Relaxed structures: Cu5Sn4 with Co on 3 of 15 Cu sites and Bi on 5 of 12 Sn sites

The cell and atoms relaxed within their starting symmetry. The learned potential PET-MAD chose the sites of any additives.

The crystal (Bi5Co3Cu12Sn7), relaxed in r2SCAN:
27
Lattice="7.446 0.0045 0 -3.7191 6.3595 0.0129 0 -0.0767 10.3356" pbc="T T T"
Bi 1.264 6.361 0.038
Sn 0.994 2.245 0.135
Cu 3.508 2.127 1.312
Cu -0.276 4.242 1.302
Cu -3.684 6.319 1.334
Sn 6.081 1.983 2.524
Sn 2.214 4.247 2.543
Sn 2.409 0.027 2.649
Co 4.783 4.177 2.56
Cu 3.587 2.114 3.825
Cu -0.199 4.211 3.828
Cu 3.602 6.277 3.83
Bi 1.061 2.097 5.045
Bi 1.142 6.324 5.162
Bi 4.818 4.166 5.265
Cu 7.374 -0.029 6.492
Cu 3.432 2.091 6.469
Cu -0.06 4.181 6.509
Sn -1.278 6.234 7.674
Bi 5.945 2.037 7.802
Co 1.15 2.087 7.824
Sn 2.391 4.322 7.827
Cu 0.064 -0.063 9.023
Cu 3.388 2.086 9.104
Cu -0.167 4.192 9.06
Co 2.317 -0.047 10.306
Sn 4.747 4.058 10.272
